Relaxed point defects in AgCuHgSnS4 (I-4)

Each is one defect in a periodic cell, named by the atoms that it adds and removes. Nearby atoms may have rearranged, and its site needn't be the most stable one. Unless it was free, the lattice is the bulk crystal's, which may come from another functional.

One S vacancy (Ag6Cu6Hg6S23Sn6, charge -2), loosely relaxed in r2SCAN:
47
Lattice="2.8686 -8.6058 -5.5708 2.8686 8.6058 -5.5708 8.6058 -2.8686 5.5708" pbc="T T T"
Ag 5.758 -0.056 -11.085
Hg 5.795 -3.084 -8.503
Sn 8.632 -0.047 -8.346
Hg 5.668 2.857 -8.24
S 7.185 -1.445 -6.961
S 4.298 -4.456 -6.835
S 4.338 1.228 -6.746
Cu 5.607 -0.379 -5.795
Cu 5.66 -5.684 -5.475
Ag 2.867 -2.808 -5.501
Cu 11.502 -0.068 -5.472
Cu 5.75 5.714 -5.506
Ag 8.69 -2.74 -5.272
Hg 7.832 0.658 -4.439
S 4.433 -7.138 -4.15
S 12.75 -4.399 -4.207
S 6.967 -4.323 -4.206
S 4.572 4.218 -4.248
S 4.481 -1.376 -4.144
S 10.254 -1.268 -4.013
Hg 8.709 -5.694 -2.852
Sn 11.51 -2.854 -2.768
Sn 5.987 2.579 -2.783
Sn 5.798 -2.826 -2.662
Sn 11.434 2.835 -2.695
Hg 2.884 0.14 -2.631
Hg 8.508 5.62 -2.64
S 7.359 -7.416 -1.383
S 7.314 -1.496 -1.413
S 9.877 1.552 -1.448
S 10.021 -9.903 -1.268
S 10.007 -4.104 -1.28
S 1.521 -1.631 -1.292
S 4.291 -4.165 -1.234
S 4.212 1.674 -1.151
S 7.127 4.193 -1.124
Ag 6.057 -5.631 -0.211
Ag 5.78 -0.023 -0.098
Cu 8.642 2.856 -0.053
Cu 8.554 -2.791 -0.029
Ag 11.365 0.162 0.019
S 4.184 -1.49 1.324
S 9.871 -1.476 1.327
S 7.392 1.452 1.291
S 9.891 -7.19 1.362
S 7.384 -4.207 1.382
Sn 8.599 -0.022 2.818

One S vacancy (Ag6Cu6Hg6S23Sn6, charge -1, atomic moments summing to 0.8 μB), relaxed in r2SCAN:
47
Lattice="2.8686 -8.6058 -5.5708 2.8686 8.6058 -5.5708 8.6058 -2.8686 5.5708" pbc="T T T"
Hg 5.76 -2.985 -8.449
Sn 8.645 -0.036 -8.348
Hg 5.701 2.862 -8.272
S 4.323 -4.47 -6.853
S 7.219 -1.401 -6.904
S 4.342 1.236 -6.785
Cu 5.601 -0.359 -5.789
Cu 5.687 -5.706 -5.503
Ag 2.875 -2.836 -5.526
Cu 11.527 -0.072 -5.463
Cu 5.763 5.708 -5.503
Ag 2.898 8.549 -5.533
Ag 8.698 -2.818 -5.286
S 4.466 -7.146 -4.187
S 6.979 -4.351 -4.206
S 12.73 -4.371 -4.22
S 4.483 -1.394 -4.16
Hg 7.732 0.697 -4.201
S 4.54 4.27 -4.235
S 10.215 -1.274 -4.07
Hg 8.686 -5.731 -2.812
Sn 11.464 -2.843 -2.768
Sn 5.907 2.695 -2.797
Sn 5.806 -2.84 -2.672
Hg 2.867 0.101 -2.676
Sn 11.446 2.833 -2.688
Hg 8.55 5.655 -2.668
S 7.334 -1.503 -1.438
S 9.896 1.547 -1.425
S 10.025 -9.895 -1.26
S 7.318 -7.423 -1.313
S 10.002 -4.118 -1.273
S 1.534 -1.633 -1.283
S 4.3 -4.171 -1.233
S 4.246 1.664 -1.216
S 7.148 4.166 -1.177
Ag 6.019 -5.657 -0.161
Ag 5.795 -0.036 -0.127
Cu 8.637 2.851 -0.057
Cu 8.555 -2.798 -0.032
Ag 11.401 0.127 0.003
S 4.195 -1.48 1.324
S 9.873 -1.475 1.317
S 7.373 1.45 1.303
S 9.899 -7.19 1.366
S 7.387 -4.22 1.383
Sn 8.6 -0.024 2.808

One Ag vacancy (Ag5Cu6Hg6S24Sn6, charge -1), relaxed in r2SCAN:
47
Lattice="2.8686 -8.6058 -5.5708 2.8686 8.6058 -5.5708 8.6058 -2.8686 5.5708" pbc="T T T"
Hg 5.655 -2.792 -8.431
S 4.372 -4.47 -6.896
S 7.127 -1.254 -6.897
S 4.317 1.281 -6.905
Ag 2.881 -2.883 -5.557
Ag 8.609 -2.868 -5.584
Cu 5.713 0.021 -5.607
Ag 2.87 2.889 -5.558
Cu 5.701 -5.783 -5.534
S 4.416 -7.266 -4.374
S 12.797 -4.234 -4.37
S 6.986 -4.355 -4.269
S 10.221 -1.39 -4.271
S 6.984 1.386 -4.268
S 4.479 4.362 -4.254
S 4.47 -1.368 -4.247
Hg 2.947 -5.839 -2.885
Sn 5.719 -8.599 -2.83
Hg 8.614 -5.754 -2.778
Sn 5.725 -2.875 -2.79
Sn 11.499 -2.898 -2.828
Hg 8.614 -0.006 -2.784
Sn 5.725 2.87 -2.785
Hg 2.782 -0.076 -2.689
S 7.205 -7.364 -1.312
S 4.223 -4.133 -1.337
S 10.007 -4.121 -1.313
S 7.213 -1.627 -1.301
S 4.248 1.605 -1.31
S 9.99 1.617 -1.316
S 7.222 4.124 -1.32
S 10.122 -9.926 -1.212
S 1.358 -1.546 -1.198
Cu 8.654 -8.639 -0.052
Ag 5.726 -5.723 -0.008
Cu 8.621 -2.866 0.033
Cu 2.832 -2.826 -0.036
Ag 5.722 -0.012 0.017
Cu 8.639 2.915 0.031
S 9.864 -7.233 1.317
S 7.353 -4.286 1.325
S 4.144 -1.519 1.336
S 9.878 -1.465 1.331
S 7.366 1.471 1.304
Sn 8.651 -5.732 2.818
Sn 8.589 -0.017 2.822
Hg 5.835 -2.812 2.875

One Cu vacancy (Ag6Cu5Hg6S24Sn6, charge -1), relaxed in r2SCAN:
47
Lattice="2.8686 -8.6058 -5.5708 2.8686 8.6058 -5.5708 8.6058 -2.8686 5.5708" pbc="T T T"
Ag 5.74 0.009 -11.111
Sn 8.605 -0.031 -8.371
Hg 5.808 -2.789 -8.304
Hg 5.692 2.773 -8.285
S 4.335 -4.436 -6.902
S 7.104 -1.154 -6.871
S 4.348 1.176 -6.856
Cu 5.723 -5.692 -5.592
Ag 8.531 -2.809 -5.623
Ag 2.904 2.829 -5.626
Ag 2.899 -2.829 -5.498
Ag 8.59 2.824 -5.488
S 4.503 -7.119 -4.269
S 7 -4.343 -4.257
S 12.718 -4.338 -4.255
S 4.573 -1.392 -4.287
S 10.179 -1.377 -4.274
S 6.911 1.378 -4.29
S 4.458 4.345 -4.256
Hg 8.611 -5.735 -2.785
Sn 5.709 -2.88 -2.783
Sn 11.471 -2.825 -2.797
Hg 2.974 -0.075 -2.839
Hg 8.516 0.054 -2.841
Sn 5.76 2.869 -2.803
Sn 11.486 2.85 -2.777
Hg 8.612 5.721 -2.78
S 10 -9.851 -1.31
S 7.204 -7.34 -1.33
S 4.262 -4.169 -1.303
S 10.018 -4.133 -1.326
S 1.477 -1.595 -1.313
S 7.222 -1.637 -1.31
S 4.252 1.64 -1.322
S 9.991 1.598 -1.311
S 7.189 4.156 -1.289
Cu 8.595 -8.588 -0.001
Cu 2.864 -2.878 -0.014
Cu 8.644 -2.868 0
Ag 5.745 0.016 -0.046
Cu 8.603 2.882 -0.014
S 9.885 -7.224 1.317
S 7.369 -4.271 1.307
S 4.151 -1.486 1.282
S 9.897 -1.491 1.329
S 7.358 1.466 1.298
Sn 8.628 -0.004 2.778

One Hg vacancy (Ag6Cu6Hg5S24Sn6, charge -2), relaxed in r2SCAN:
47
Lattice="2.8686 -8.6058 -5.5708 2.8686 8.6058 -5.5708 8.6058 -2.8686 5.5708" pbc="T T T"
Ag 5.765 0.066 -11.031
Hg 5.735 -2.855 -8.361
S 4.433 1.308 -6.991
S 4.351 -4.47 -6.867
S 7.153 -1.257 -6.908
Ag 2.938 2.817 -5.686
Ag 8.609 -2.856 -5.565
Cu 5.711 0.021 -5.641
Cu 5.711 -5.767 -5.508
Ag 2.836 -2.918 -5.446
S 6.998 -4.328 -4.257
S 12.707 -4.341 -4.257
S 4.52 -1.387 -4.263
S 10.237 -1.417 -4.26
S 7.006 1.38 -4.291
S 4.472 4.342 -4.284
S 4.42 -7.048 -4.167
Sn 5.698 -8.548 -2.86
Hg 2.872 -0.055 -2.777
Hg 8.637 0.002 -2.793
Sn 5.739 2.856 -2.824
Hg 8.562 -5.736 -2.743
Sn 5.684 -2.915 -2.728
Sn 11.524 -2.836 -2.717
S 4.163 -4.186 -1.428
S 9.992 -9.853 -1.298
S 7.196 -7.378 -1.297
S 10.012 -4.156 -1.298
S 1.423 -1.589 -1.297
S 7.232 -1.603 -1.32
S 4.249 1.636 -1.317
S 10.004 1.636 -1.32
S 7.197 4.132 -1.336
Ag 5.68 -5.673 -0.098
Cu 2.876 -2.899 -0.074
Cu 8.635 -2.862 0.008
Ag 5.72 -0.006 -0.005
Cu 8.588 2.885 -0.013
Cu 8.632 -8.558 0.056
S 7.336 -4.268 1.299
S 4.108 -1.499 1.295
S 9.89 -1.449 1.314
S 7.34 1.476 1.321
S 9.925 -7.298 1.417
Sn 8.654 -5.784 2.721
Hg 5.756 -2.847 2.755
Sn 8.611 0.003 2.802

One Hg vacancy (Ag6Cu6Hg5S24Sn6, charge -1, atomic moments summing to 0.9 μB), relaxed in r2SCAN:
47
Lattice="2.8686 -8.6058 -5.5708 2.8686 8.6058 -5.5708 8.6058 -2.8686 5.5708" pbc="T T T"
Hg 5.729 -2.862 -8.372
S 4.451 1.314 -7
S 4.352 -4.465 -6.861
S 7.14 -1.252 -6.907
Ag 2.946 2.808 -5.692
Ag 8.597 -2.857 -5.575
Cu 5.711 0.029 -5.633
Ag 2.904 -8.543 -5.474
Cu 5.701 -5.77 -5.513
Ag 2.83 -2.921 -5.456
S 6.994 -4.329 -4.25
S 12.711 -4.34 -4.264
S 4.513 -1.387 -4.261
S 10.234 -1.421 -4.259
S 7.01 1.392 -4.282
S 4.471 4.338 -4.281
S 4.419 -7.051 -4.168
Sn 5.7 -8.546 -2.853
Hg 2.868 -0.045 -2.784
Hg 8.634 -0.005 -2.799
Sn 5.736 2.859 -2.808
Hg 8.569 -5.733 -2.75
Sn 5.69 -2.907 -2.726
Sn 11.528 -2.841 -2.719
S 4.154 -4.183 -1.437
S 9.991 -9.857 -1.299
S 7.193 -7.364 -1.285
S 10.014 -4.152 -1.295
S 1.436 -1.594 -1.292
S 7.238 -1.605 -1.312
S 4.245 1.633 -1.309
S 10.005 1.624 -1.315
S 7.201 4.135 -1.322
Ag 5.67 -5.663 -0.109
Cu 2.89 -2.898 -0.071
Cu 8.631 -8.556 0.046
Cu 8.635 -2.868 0.011
Ag 5.723 -0.008 -0.016
Cu 8.589 2.875 -0.015
S 7.334 -4.272 1.301
S 4.116 -1.496 1.303
S 9.891 -1.446 1.315
S 7.336 1.474 1.326
S 9.921 -7.295 1.41
Sn 8.651 -5.788 2.726
Hg 5.754 -2.858 2.755
Sn 8.612 0.005 2.805

One Sn vacancy (Ag6Cu6Hg6S24Sn5, charge -4), relaxed in r2SCAN:
47
Lattice="2.8686 -8.6058 -5.5708 2.8686 8.6058 -5.5708 8.6058 -2.8686 5.5708" pbc="T T T"
Hg 5.996 -3.066 -8.578
Sn 8.609 -0.043 -8.348
Hg 5.734 2.848 -8.254
S 4.352 -4.471 -6.882
S 7.116 -1.288 -6.902
S 4.308 1.222 -6.842
Ag 8.697 -2.946 -5.699
Cu 5.79 -5.781 -5.599
Ag 14.33 -2.881 -5.56
Cu 11.465 -0.021 -5.576
Cu 5.656 5.752 -5.55
Cu 5.784 0.008 -5.542
Ag 8.513 2.819 -5.429
Ag 2.934 2.947 -5.436
S 6.978 -4.325 -4.272
S 4.455 -1.39 -4.261
S 6.814 1.494 -4.25
S 4.676 4.221 -4.262
S 4.469 -7.119 -4.217
S 12.766 -4.391 -4.206
S 10.181 -1.393 -4.236
Hg 8.41 0.236 -2.986
Hg 8.606 -5.763 -2.863
Sn 11.487 -2.866 -2.823
Sn 5.734 -2.84 -2.788
Sn 11.434 2.876 -2.786
Hg 3.055 0.202 -2.553
Hg 8.359 5.542 -2.58
S 9.982 -9.888 -1.353
S 1.475 -1.572 -1.383
S 7.209 -7.327 -1.318
S 4.261 -4.081 -1.293
S 9.983 -4.117 -1.34
S 7.212 -1.575 -1.334
S 10.004 1.58 -1.317
S 4.381 1.793 -1.349
S 7.099 3.923 -1.342
Ag 5.666 0.101 -0.104
Ag 11.479 -5.737 -0.016
Cu 8.585 -2.834 -0.015
Cu 8.591 2.913 -0.03
S 9.863 -7.228 1.326
S 7.338 -4.247 1.298
S 4.156 -1.461 1.298
S 9.876 -1.484 1.313
S 7.39 1.452 1.301
Sn 8.635 -0.017 2.796

One Sn vacancy (Ag6Cu6Hg6S24Sn5, charge -3, atomic moments summing to 0.8 μB), relaxed in r2SCAN:
47
Lattice="2.8686 -8.6058 -5.5708 2.8686 8.6058 -5.5708 8.6058 -2.8686 5.5708" pbc="T T T"
Hg 5.969 -3.069 -8.543
Sn 8.606 -0.029 -8.342
Hg 5.731 2.859 -8.258
S 4.359 -4.474 -6.874
S 7.128 -1.301 -6.887
S 4.307 1.219 -6.852
Ag 8.723 -2.956 -5.704
Cu 5.793 -5.794 -5.598
Ag 14.327 -2.879 -5.567
Cu 5.788 -0.002 -5.552
Cu 11.469 -0.029 -5.577
Ag 2.905 2.939 -5.456
Cu 5.67 5.752 -5.534
Ag 8.525 2.823 -5.426
S 6.987 -4.323 -4.278
S 4.45 -1.393 -4.26
S 6.821 1.485 -4.27
S 4.636 4.23 -4.287
S 4.463 -7.118 -4.217
S 12.771 -4.388 -4.204
S 10.178 -1.393 -4.233
Hg 8.416 0.229 -2.984
Hg 8.596 -5.766 -2.854
Sn 11.469 -2.875 -2.812
Sn 5.745 -2.836 -2.796
Sn 11.439 2.88 -2.784
Hg 3.055 0.191 -2.559
Hg 8.372 5.565 -2.593
S 9.992 -9.884 -1.351
S 1.482 -1.584 -1.358
S 4.377 1.806 -1.375
S 7.125 3.926 -1.357
S 7.208 -7.328 -1.305
S 4.276 -4.081 -1.296
S 9.972 -4.127 -1.333
S 7.209 -1.564 -1.333
S 9.992 1.583 -1.309
Ag 5.653 0.111 -0.125
Ag 11.472 -5.742 -0.017
Cu 8.578 -2.831 -0.019
Cu 8.597 2.919 -0.024
S 9.856 -7.229 1.331
S 7.34 -4.239 1.312
S 9.879 -1.496 1.319
S 4.163 -1.449 1.306
S 7.379 1.45 1.3
Sn 8.639 -0.016 2.792

One interstitial S atom (Ag6Cu6Hg6S25Sn6, charge -2), loosely relaxed in r2SCAN:
49
Lattice="2.8686 -8.6058 -5.5708 2.8686 8.6058 -5.5708 8.6058 -2.8686 5.5708" pbc="T T T"
Hg 5.862 -2.745 -8.03
S 4.347 1.391 -6.939
S 7.215 -1.244 -6.741
S 3.864 -4.909 -6.123
Ag 8.832 -2.965 -5.675
Ag 2.915 -8.489 -5.634
Cu 5.882 -5.727 -5.637
Cu 5.66 0.075 -5.639
Ag 2.922 2.729 -5.393
S 7.069 -4.294 -4.356
S 4.853 4.324 -4.374
S 12.674 -4.024 -4.316
S 4.445 -1.348 -4.319
S 10.125 -1.277 -4.301
S 7.018 1.334 -4.311
S 4.623 -7.222 -4.241
Hg 2.844 -5.719 -3.066
Sn 5.752 -2.848 -2.921
Hg 2.772 0.007 -2.853
Sn 5.82 -8.693 -2.793
Hg 8.563 -5.747 -2.822
Sn 11.425 -2.704 -2.834
Hg 8.558 0.029 -2.776
Sn 5.859 2.877 -2.836
Sn 11.381 2.87 -2.808
Hg 8.547 5.645 -2.64
S 4.275 -4.127 -1.511
S 4.246 1.632 -1.454
S 9.893 -9.881 -1.361
S 9.937 -4.035 -1.406
S 7.143 -1.611 -1.358
S 9.975 1.568 -1.36
S 7.178 -7.344 -1.307
S 1.434 -1.627 -1.33
S 7.351 3.888 -1.195
Ag 11.511 -5.55 -0.279
Cu 3.003 -2.806 -0.16
Ag 5.635 -5.727 -0.103
Cu 8.448 -2.936 -0.051
Ag 5.633 0.016 -0.085
Cu 8.62 -8.566 -0.011
Cu 8.818 2.677 0.407
S 9.805 -7.069 1.23
S 7.211 -4.316 1.279
S 9.66 -1.653 1.332
S 4.2 -1.541 1.296
S 7.144 1.375 1.354
S 10.373 1.497 1.796
Sn 8.674 0.078 2.888

One interstitial S atom (Ag6Cu6Hg6S25Sn6, charge -1, atomic moments summing to 0.8 μB), relaxed in r2SCAN:
49
Lattice="2.8686 -8.6058 -5.5708 2.8686 8.6058 -5.5708 8.6058 -2.8686 5.5708" pbc="T T T"
Sn 8.644 -0.075 -8.355
Hg 5.822 -2.712 -8.115
S 4.296 1.384 -6.92
S 7.158 -1.257 -6.762
S 4.035 -4.799 -6.31
Cu 5.919 -5.774 -5.606
Ag 8.763 -2.961 -5.626
Cu 5.641 0.078 -5.638
Ag 2.97 2.787 -5.316
S 12.653 -3.934 -4.397
S 7.051 -4.309 -4.313
S 4.456 -1.356 -4.3
S 10.147 -1.288 -4.335
S 7.026 1.33 -4.34
S 4.591 -7.181 -4.232
S 4.798 4.263 -4.212
Hg 2.836 -5.728 -2.985
Sn 5.723 -2.866 -2.877
Sn 11.409 2.842 -2.855
Hg 8.535 -5.738 -2.764
Sn 11.389 -2.712 -2.825
Hg 2.791 -0.078 -2.782
Hg 8.528 -0.052 -2.844
Sn 5.886 2.767 -2.766
Hg 8.619 5.674 -2.675
S 9.946 1.538 -1.479
S 9.959 -9.848 -1.405
S 4.242 -4.131 -1.439
S 9.934 -4.037 -1.373
S 4.282 1.549 -1.381
S 7.174 -7.368 -1.296
S 1.409 -1.682 -1.3
S 7.151 -1.622 -1.347
S 7.343 3.958 -1.206
Ag 11.508 -5.557 -0.242
Ag 5.664 -5.718 -0.087
Cu 2.901 -2.884 -0.07
Ag 0.102 0.155 -0.124
Cu 8.657 -8.587 -0.042
Cu 8.492 -2.875 -0.004
Ag 5.656 -0.084 0.006
Cu 8.738 2.78 0.299
S 9.859 -7.114 1.207
S 7.257 -4.298 1.264
S 4.129 -1.58 1.337
S 7.134 1.413 1.349
S 9.774 -1.616 1.351
S 10.286 1.675 1.547
Sn 8.71 0.109 2.819

One interstitial Ag atom (Ag7Cu6Hg6S24Sn6, charge +1), relaxed in r2SCAN:
49
Lattice="2.8686 -8.6058 -5.5708 2.8686 8.6058 -5.5708 8.6058 -2.8686 5.5708" pbc="T T T"
Hg 5.791 -2.763 -8.42
S 4.476 -4.333 -6.879
S 7.104 -1.163 -6.911
S 4.332 1.315 -6.891
Cu 5.771 -5.668 -5.574
Ag 2.902 -2.834 -5.586
Cu 5.705 0.051 -5.587
Cu 5.773 5.614 -5.612
Ag 8.544 -2.697 -5.532
Ag 8.621 2.837 -5.499
Ag 2.983 8.49 -5.494
S 4.41 -7.002 -4.318
S 7.045 -4.297 -4.272
S 12.705 -4.315 -4.308
S 4.491 -1.367 -4.267
S 10.268 -1.326 -4.324
S 6.972 1.401 -4.258
S 4.463 4.339 -4.275
Hg 8.626 4.605 -2.911
Sn 5.624 -8.47 -2.842
Hg 2.863 -5.696 -2.761
Hg 8.648 -5.66 -2.78
Sn 5.768 -2.831 -2.802
Sn 11.499 -2.811 -2.827
Hg 2.848 -0.038 -2.795
Hg 8.629 -0.027 -2.826
Sn 5.59 2.778 -2.796
S 7.206 -7.293 -1.372
S 9.971 1.664 -1.369
S 4.347 -4.147 -1.321
S 10.049 -4.067 -1.329
S 1.522 -1.665 -1.305
S 7.207 -1.538 -1.308
S 4.197 1.557 -1.261
S 10.284 -9.771 -1.205
S 7.006 4.088 -1.228
Cu 8.64 -8.568 -0.126
Cu 8.704 -2.71 -0.087
Ag 11.451 0.07 -0.053
Cu 8.575 2.896 -0.032
Ag 5.77 0.035 0.089
S 9.933 -7.23 1.241
S 7.593 -4.32 1.162
S 3.932 -1.364 1.207
S 9.935 -1.426 1.316
S 7.395 1.498 1.34
Sn 8.735 -5.825 2.772
Ag 5.699 -1.222 2.764
Sn 8.778 0.111 2.807

One interstitial Cu atom (Ag6Cu7Hg6S24Sn6, charge +1), relaxed in r2SCAN:
49
Lattice="2.8686 -8.6058 -5.5708 2.8686 8.6058 -5.5708 8.6058 -2.8686 5.5708" pbc="T T T"
Hg 5.753 -2.792 -8.4
S 4.427 -4.382 -6.875
S 7.098 -1.182 -6.907
S 4.337 1.317 -6.887
Cu 5.762 -5.686 -5.577
Ag 2.888 -2.819 -5.592
Cu 5.717 0.053 -5.582
Cu 5.789 5.665 -5.58
Ag 8.552 -2.71 -5.531
Ag 8.619 2.867 -5.506
S 4.416 -7.054 -4.334
S 7.023 -4.299 -4.28
S 12.727 -4.301 -4.31
S 4.489 -1.364 -4.274
S 10.255 -1.323 -4.311
S 6.986 1.411 -4.257
S 4.483 4.36 -4.256
Hg 8.666 4.731 -2.864
Sn 5.638 -8.489 -2.815
Hg 2.888 -5.719 -2.765
Hg 8.63 -5.662 -2.797
Sn 5.76 -2.828 -2.8
Sn 11.502 -2.805 -2.829
Hg 2.869 -0.021 -2.786
Hg 8.614 -0.024 -2.803
Sn 5.625 2.795 -2.786
S 10.108 -9.816 -1.375
S 7.2 -7.286 -1.368
S 10.002 1.654 -1.376
S 4.327 -4.131 -1.318
S 10.043 -4.068 -1.346
S 1.526 -1.649 -1.302
S 7.191 -1.539 -1.293
S 4.23 1.557 -1.253
S 7.038 4.091 -1.213
Cu 8.627 -8.583 -0.134
Cu 8.695 -2.724 -0.087
Ag 0.052 -0.059 -0.022
Ag 11.474 0.077 -0.028
Cu 8.628 2.899 -0.049
Ag 5.762 0.028 0.174
S 9.944 -7.26 1.226
S 7.595 -4.324 1.179
S 4.043 -1.417 1.338
S 9.937 -1.436 1.306
S 7.402 1.528 1.32
Cu 5.679 -1.242 2.725
Sn 8.758 -5.836 2.76
Sn 8.738 0.094 2.766

One interstitial Hg atom (Ag6Cu6Hg7S24Sn6, charge +2), loosely relaxed in r2SCAN:
49
Lattice="2.8686 -8.6058 -5.5708 2.8686 8.6058 -5.5708 8.6058 -2.8686 5.5708" pbc="T T T"
Ag 5.679 -0.041 -11.023
Hg 5.694 -2.839 -8.31
Hg 5.707 2.85 -8.302
Sn 8.485 0.002 -8.212
S 4.438 -4.474 -6.751
S 7.042 -1.27 -6.763
S 4.309 1.278 -6.824
Ag 2.878 2.924 -5.551
Ag 8.599 2.879 -5.563
Cu 5.733 -5.814 -5.45
Ag 2.895 -2.923 -5.504
Ag 8.536 -2.854 -5.505
Cu 5.677 0.037 -5.511
Cu 11.477 -0.022 -5.489
S 10.206 -1.437 -4.256
S 4.43 4.466 -4.298
S 4.443 -7.175 -4.2
S 7.03 -4.432 -4.237
S 12.658 -4.38 -4.204
S 4.487 -1.428 -4.227
S 6.951 1.434 -4.244
Hg 2.794 -0.078 -2.855
Hg 8.766 0.13 -2.889
Sn 5.725 3.037 -2.852
Sn 5.726 -2.97 -2.801
Sn 11.453 -2.865 -2.719
Sn 11.51 2.858 -2.743
Hg 8.46 -5.548 -2.464
Hg 8.836 5.51 -2.49
Ag 5.935 0.121 -1.58
S 7.362 -1.762 -1.43
S 4.184 1.731 -1.439
S 4.243 -4.137 -1.277
S 1.445 -1.541 -1.273
S 9.984 1.648 -1.265
S 10.023 -9.843 -1.226
S 7.2 -7.395 -1.224
S 10.044 -4.109 -1.154
S 7.147 4.145 -1.209
Cu 2.859 -2.821 -0.048
Cu 8.547 2.857 0.022
Cu 8.63 -2.851 0.142
Hg 5.754 -0.064 1.173
S 9.866 -7.229 1.35
S 7.35 -4.29 1.342
S 9.887 -1.416 1.322
S 4.012 -1.643 1.53
S 7.45 1.578 1.567
Sn 8.755 -0.034 2.952

One interstitial Sn atom (Ag6Cu6Hg6S24Sn7, charge +4), loosely relaxed in r2SCAN:
49
Lattice="2.8686 -8.6058 -5.5708 2.8686 8.6058 -5.5708 8.6058 -2.8686 5.5708" pbc="T T T"
Ag 5.683 -0.159 -11.026
Hg 5.739 -2.864 -8.417
Sn 8.195 -0.001 -8.361
S 4.372 1.372 -6.852
S 4.461 -4.408 -6.8
S 6.945 -1.276 -6.794
Cu 5.678 -5.846 -5.57
Cu 11.423 -0.017 -5.594
Ag 2.901 3 -5.595
Ag 8.476 -2.745 -5.467
Cu 5.662 0.09 -5.526
Ag 2.965 -2.983 -5.393
Ag 8.605 2.928 -5.399
S 4.272 -7.095 -4.341
S 6.87 -4.372 -4.319
S 10.217 -1.417 -4.284
S 7.014 1.389 -4.262
S 4.516 4.4 -4.259
S 12.637 -4.407 -4.244
S 4.471 -1.356 -4.244
Sn 8.573 -8.605 -3.123
Hg 8.641 -4.782 -2.784
Sn 5.698 -2.825 -2.777
Sn 11.58 -2.765 -2.777
Hg 8.657 0.01 -2.828
Sn 5.662 2.815 -2.813
Sn 11.541 2.778 -2.764
Hg 8.643 4.803 -2.788
Hg 2.83 -5.621 -2.745
Hg 2.849 -0.11 -2.744
S 10.005 -9.823 -1.515
S 7.14 -7.396 -1.517
S 4.328 -4.159 -1.288
S 7.337 -1.698 -1.345
S 1.446 -1.617 -1.273
S 4.214 1.575 -1.3
S 9.948 1.633 -1.315
S 10.251 -4.112 -1.174
S 6.99 4.14 -1.185
Ag 5.822 -0.033 -0.484
Cu 2.874 -2.927 -0.073
Cu 8.556 2.932 -0.075
Cu 8.789 -2.816 -0.001
S 7.54 -4.283 1.235
S 9.833 -7.257 1.253
S 10.055 -1.474 1.28
S 3.999 -1.483 1.432
S 7.433 1.465 1.458
Sn 8.966 -0.005 2.815

One interstitial Sn atom (Ag6Cu6Hg6S24Sn7, charge +2), relaxed in r2SCAN:
49
Lattice="2.8686 -8.6058 -5.5708 2.8686 8.6058 -5.5708 8.6058 -2.8686 5.5708" pbc="T T T"
Ag 5.805 -0.024 -11.036
S 4.089 -4.554 -6.874
S 7.173 -1.016 -6.898
S 4.269 1.342 -6.878
Cu 5.659 -5.674 -5.668
Cu 5.584 0.054 -5.561
Ag 8.516 -2.769 -5.513
Cu 11.405 0.057 -5.528
S 4.742 4.03 -4.472
S 4.454 -7.041 -4.277
S 6.959 -4.344 -4.336
S 12.511 -4.104 -4.313
S 4.442 -1.43 -4.291
S 7.066 1.276 -4.336
S 10.102 -1.303 -4.242
Hg 8.653 -5.605 -2.872
Hg 4.352 5.828 -2.916
Sn 5.857 -8.35 -2.798
Hg 2.838 -5.671 -2.776
Sn 5.73 -2.887 -2.816
Hg 2.857 -0.136 -2.757
Sn 5.803 2.593 -2.781
Sn 11.427 2.862 -2.774
Hg 8.509 5.619 -2.777
Sn 11.32 -2.731 -2.721
Hg 8.472 -0.124 -2.726
S 7.325 -7.185 -1.298
S 4.277 -4.114 -1.323
S 9.944 -4.09 -1.274
S 4.168 1.574 -1.319
S 9.891 1.609 -1.344
S 6.993 4.119 -1.316
S 1.411 -1.644 -1.246
S 7.124 -1.645 -1.243
S 9.768 -10.056 -1.128
Cu 8.544 3.021 -0.148
Ag 5.718 -5.722 -0.019
Ag 11.401 -5.713 0.008
Cu 8.528 -2.889 0.04
Cu 2.951 -2.776 -0.026
Ag 11.285 -0.108 0.032
Ag 5.729 0.075 -0.011
S 9.819 -7.197 1.328
S 7.28 -4.275 1.344
S 9.764 -1.58 1.423
S 4.131 -1.404 1.366
S 7.412 1.391 1.41
Sn 10.236 2.062 1.773
Sn 8.369 -0.296 2.972

One interstitial Sn atom (Ag6Cu6Hg6S24Sn7, charge +3, atomic moments summing to 0.8 μB), loosely relaxed in r2SCAN:
49
Lattice="2.8686 -8.6058 -5.5708 2.8686 8.6058 -5.5708 8.6058 -2.8686 5.5708" pbc="T T T"
Hg 5.662 -2.888 -8.372
Sn 8.136 -0.103 -8.252
S 4.385 1.366 -6.868
S 4.489 -4.535 -6.764
S 6.851 -1.344 -6.687
Cu 11.371 -0.022 -5.687
Cu 5.627 5.688 -5.578
Cu 5.766 -5.945 -5.53
Cu 5.621 0.104 -5.456
Ag 3.015 -3.04 -5.387
Ag 8.459 -2.827 -5.448
S 4.322 -7.174 -4.294
S 12.753 -4.303 -4.283
S 10.212 -1.436 -4.311
S 6.993 1.441 -4.267
S 4.38 4.32 -4.261
S 6.845 -4.406 -4.235
S 4.434 -1.365 -4.19
Sn 8.43 -8.563 -3.347
Hg 8.644 0.024 -2.896
Hg 2.862 -5.637 -2.811
Sn 11.587 -2.765 -2.794
Sn 5.663 2.87 -2.799
Hg 8.671 5.059 -2.768
Hg 8.653 -4.853 -2.747
Sn 5.678 -2.81 -2.716
Hg 2.878 -0.064 -2.644
S 9.928 -9.815 -1.58
S 7.045 -7.426 -1.475
S 9.966 1.641 -1.383
S 4.234 -4.118 -1.27
S 7.373 -1.705 -1.348
S 1.392 -1.619 -1.294
S 10.303 -4.145 -1.179
S 4.371 1.506 -1.228
S 7.05 4.142 -1.187
Ag 6.422 0.352 -0.442
Ag 11.421 0.052 -0.095
Cu 8.662 2.975 -0.081
Ag 5.734 -5.709 0.017
Cu 8.813 -2.872 -0.002
S 9.81 -7.287 1.208
S 7.477 -4.292 1.186
S 10.037 -1.513 1.32
S 7.633 1.659 1.492
S 3.783 -1.724 1.63
Sn 8.663 -5.806 2.73
Sn 8.907 -0.007 2.796
Ag 8.497 -2.836 5.472
